Relaxed crystal structures

Mo5SiP2 (I4/mcm), relaxed in r2SCAN:
{"group": "I4/mcm", "cell": {"a": 9.47, "c": 4.966}, "sites": [["Mo", "4b", 0, 0.5, 0.25], ["Mo", "16k", 0.078, 0.2212, 0], ["Si", "4a", 0, 0, 0.25], ["P", "8h", 0.1657, 0.6657, 0]]}

Mo5SiP2 (Fmmm), no spin, relaxed in r2SCAN:
{"group": "Fmmm", "cell": {"a": 13.404, "b": 13.312, "c": 5.001}, "sites": [["Mo", "8i", 0, 0, 0.2481], ["Mo", "16o", 0.1017, 0.1811, 0], ["Mo", "16o", 0.3237, 0.1045, 0], ["P", "8f", 0.25, 0.25, 0.25], ["Si", "8g", 0.1681, 0, 0], ["P", "8h", 0, 0.3357, 0]]}

Mo5Ni3P4 (Pm), relaxed in r2SCAN:
{"group": "Pm", "cell": {"a": 5.844, "b": 3.768, "c": 6.958, "beta": 91.47}, "sites": [["Mo", "1a", 0.03, 0, 0.665], ["Mo", "1b", 0.4649, 0.5, 0.1613], ["Mo", "1b", 0.9719, 0.5, 0.3146], ["Mo", "1a", 0.5433, 0, 0.8263], ["Mo", "1a", 0.1361, 0, 0.0475], ["Ni", "1b", 0.3677, 0.5, 0.5567], ["Ni", "1b", 0.8586, 0.5, 0.9131], ["Ni", "1a", 0.6382, 0, 0.4335], ["P", "1a", 0.7483, 0, 0.1282], ["P", "1b", 0.7463, 0.5, 0.6067], ["P", "1b", 0.2474, 0.5, 0.8525], ["P", "1a", 0.2588, 0, 0.3832]]}

Mo3RuP2 (Pmc21), relaxed in r2SCAN:
{"group": "Pmc2_1", "cell": {"a": 4.054, "b": 7.049, "c": 5.889}, "sites": [["Mo", "2a", 0, 0.4314, 0.0159], ["Mo", "2b", 0.5, 0.0646, 1.027], ["Mo", "2a", 0, 0.8308, 0.1479], ["Ru", "2b", 0.5, 0.6757, 0.8731], ["P", "2a", 0, 0.8393, 0.7514], ["P", "2b", 0.5, 0.6414, 0.2653]]}

TiMo5P2 (I222), relaxed in r2SCAN:
{"group": "I222", "cell": {"a": 9.731, "b": 9.942, "c": 4.814}, "sites": [["Ti", "4f", 0.3552, 0, 0.5], ["Mo", "4h", 0.5, 0.1469, 0], ["Mo", "8k", 0.0902, 0.0914, 0.2603], ["Mo", "8k", 0.2988, 0.3014, 0.259], ["P", "4e", 0.2936, 0, 0], ["P", "4g", 0, 0.291, 0]]}

VMo2P (I-42m), relaxed in r2SCAN:
{"group": "I-42m", "cell": {"a": 9.681, "c": 4.762}, "sites": [["Mo", "8g", 0.3559, 0, 0.5], ["V", "8i", 0.0871, 0.0871, 0.2611], ["Mo", "8i", 0.2999, 0.2999, 0.2527], ["P", "8f", 0.285, 0, 0]]}

V3Mo3P2 (I222), relaxed in r2SCAN:
{"group": "I222", "cell": {"a": 9.569, "b": 9.671, "c": 4.724}, "sites": [["V", "4f", 0.3579, 0, 0.5], ["Mo", "4h", 0.5, 0.1451, 0], ["V", "8k", 0.088, 0.0875, 0.259], ["Mo", "8k", 0.2982, 0.3021, 0.248], ["P", "4e", 0.2882, 0, 0], ["P", "4g", 0, 0.2884, 0]]}

V5Mo7P4 (C2), relaxed in r2SCAN:
{"group": "I2", "cell": {"a": 9.676, "b": 9.622, "c": 4.744, "beta": 90.38}, "sites": [["V", "2b", 0, 0.357, 0.5], ["Mo", "2b", 0, 0.6431, 0.5], ["Mo", "4c", 0.3552, 0.0006, 0.4976], ["V", "4c", 0.087, 0.0884, 0.2583], ["V", "4c", 0.9126, 0.9137, 0.26], ["Mo", "4c", 0.2989, 0.3002, 0.2511], ["Mo", "4c", 0.6973, 0.7026, 0.2487], ["P", "4c", 0.2868, -0.0003, -0.0034], ["P", "2a", 0, 0.2888, 0], ["P", "2a", 0, 0.7153, 0]]}

VMo2P (I-42m), relaxed in r2SCAN:
{"group": "I-42m", "cell": {"a": 9.732, "c": 4.706}, "sites": [["Mo", "8g", 0.3543, 0, 0.5], ["Mo", "8i", 0.0921, 0.0921, 0.2574], ["V", "8i", 0.2976, 0.2976, 0.2408], ["P", "8f", 0.2895, 0, 0]]}
